Relaxed crystal structures

Fe3PdAs8 (P2/m), relaxed in r2SCAN:
{"group": "P2/m", "cell": {"a": 5.251, "b": 3.048, "c": 12.075, "beta": 90.11}, "sites": [["Fe", "1a", 0, 0, 0], ["Fe", "2n", 0.497, 0.5, 0.7522], ["Pd", "1c", 0, 0, 0.5], ["As", "2m", 0.1827, 0, 0.6935], ["As", "2m", 0.1905, 0, 0.1802], ["As", "2n", 0.3181, 0.5, 0.9329], ["As", "2n", 0.3396, 0.5, 0.4258]]}

Fe2ZnAl3 (C2), relaxed in r2SCAN:
{"group": "C2", "cell": {"a": 4.507, "b": 8.161, "c": 4.503, "beta": 105.09}, "sites": [["Fe", "2a", 0, 0, 0], ["Fe", "2b", 0, 0.4945, 0.5], ["Zn", "2a", 0, 0.6628, 0], ["Al", "2a", 0, 0.3394, 0], ["Al", "2b", 0, 0.1566, 0.5], ["Al", "2b", 0, 0.8337, 0.5]]}

Fe2ZnAl3 (Amm2), no spin, relaxed in r2SCAN:
{"group": "Amm2", "cell": {"a": 4.156, "b": 4.163, "c": 8.643}, "sites": [["Fe", "2a", 0, 0, 0], ["Fe", "2b", 0.5, 0, 0.4962], ["Zn", "2a", 0, 0, 0.6607], ["Al", "2a", 0, 0, 0.3551], ["Al", "2b", 0.5, 0, 0.147], ["Al", "2b", 0.5, 0, 0.8491]]}

V2MnFe6Al3 (Immm), relaxed in r2SCAN:
{"group": "Immm", "cell": {"a": 3.993, "b": 11.981, "c": 5.648}, "sites": [["Mn", "2a", 0, 0, 0], ["V", "4g", 0, 0.3332, 0], ["Al", "2c", 0.5, 0.5, 0], ["Al", "4h", 0, 0.3344, 0.5], ["Fe", "4j", 0.5, 0, 0.25], ["Fe", "8l", 0, 0.1669, 0.2499]]}

Nb3MnFe4Sb4 (P-43m), relaxed in r2SCAN:
{"group": "P-43m", "cell": {"a": 5.932}, "sites": [["Mn", "1a", 0, 0, 0], ["Nb", "3c", 0, 0.5, 0.5], ["Sb", "1b", 0.5, 0.5, 0.5], ["Sb", "3d", 0.5, 0, 0], ["Fe", "4e", 0.2498, 0.2498, 0.2498]]}

Nb3Fe4ZnSb4 (R3m), relaxed in r2SCAN:
{"group": "R3m", "cell": {"a": 8.366, "c": 10.54}, "sites": [["Nb", "9b", 0.166, 0.834, 0], ["Fe", "3a", 0, 0, 0.9319], ["Fe", "9b", 0.1686, 0.8314, 0.2469], ["Zn", "3a", 0, 0, 0.6809], ["Sb", "3a", 0, 0, 0.1701], ["Sb", "9b", 0.1705, 0.8295, 0.4962]]}

Ti2Fe7Al2Si (Immm), relaxed in r2SCAN:
{"group": "Immm", "cell": {"a": 4.032, "b": 12.038, "c": 5.748}, "sites": [["Fe", "2a", 0, 0, 0], ["Ti", "4g", 0, 0.3328, 0], ["Si", "2c", 0.5, 0.5, 0], ["Al", "4h", 0, 0.331, 0.5], ["Fe", "4j", 0.5, 0, 0.2453], ["Fe", "8l", 0, 0.1607, 0.2477]]}

LiFe2Ru6Al3 (Immm), relaxed in r2SCAN:
{"group": "Immm", "cell": {"a": 4.186, "b": 12.568, "c": 5.915}, "sites": [["Li", "2a", 0, 0, 0], ["Fe", "4g", 0, 0.3347, 0], ["Al", "2c", 0.5, 0.5, 0], ["Al", "4h", 0, 0.3338, 0.5], ["Ru", "4j", 0.5, 0, 0.2521], ["Ru", "8l", 0, 0.1681, 0.2511]]}

MnFeRu2Ga2 (P-3m1), relaxed in r2SCAN:
{"group": "P-3m1", "cell": {"a": 4.26, "c": 5.112}, "sites": [["Mn", "1a", 0, 0, 0], ["Fe", "1b", 0, 0, 0.5], ["Ru", "2d", "1/3", "2/3", 0.1868], ["Ga", "2d", "1/3", "2/3", 0.6898]]}

TaFe2Ru9Ga6 (P-31m), relaxed in r2SCAN:
{"group": "P-31m", "cell": {"a": 7.363, "c": 5.212}, "sites": [["Ta", "1a", 0, 0, 0], ["Fe", "2c", "1/3", "2/3", 0], ["Ru", "1b", 0, 0, 0.5], ["Ru", "2d", "1/3", "2/3", 0.5], ["Ru", "6k", 0.339, 0, 0.1693], ["Ga", "6k", 0.3322, 0, 0.6727]]}

TaFe2Ru9Ga2Al4 (C2/m), relaxed in r2SCAN:
{"group": "C2/m", "cell": {"a": 7.341, "b": 12.719, "c": 5.204, "beta": 89.9}, "sites": [["Ta", "2a", 0, 0, 0], ["Fe", "4g", 0, 0.3328, 0], ["Ru", "2c", 0, 0, 0.5], ["Ru", "4h", 0, 0.3343, 0.5], ["Ru", "4i", 0.3391, 0, 0.1678], ["Ru", "8j", 0.8309, 0.17, 0.1632], ["Ga", "4i", 0.3304, 0, 0.6698], ["Al", "8j", 0.8343, 0.1675, 0.6632]]}

TaFe2Ru9Ga2Al4 (P-1), relaxed in r2SCAN:
{"group": "P-1", "cell": {"a": 7.346, "b": 7.34, "c": 6.721, "alpha": 56.68, "beta": 90.07, "gamma": 119.96}, "sites": [["Ta", "1a", 0, 0, 0], ["Fe", "2i", 0.338, 0.673, -0.0077], ["Ru", "1f", 0.5, 0, 0.5], ["Ru", "2i", 0.8305, 0.6589, 0.5108], ["Ru", "2i", 0.2845, 0.889, 0.1655], ["Ru", "2i", 0.9459, 0.2298, 0.1655], ["Ru", "2i", 0.6045, 0.5515, 0.1642], ["Ga", "2i", 0.1143, 0.5537, 0.6682], ["Al", "2i", 0.7804, 0.892, 0.6642], ["Al", "2i", 0.4403, 0.222, 0.6646]]}
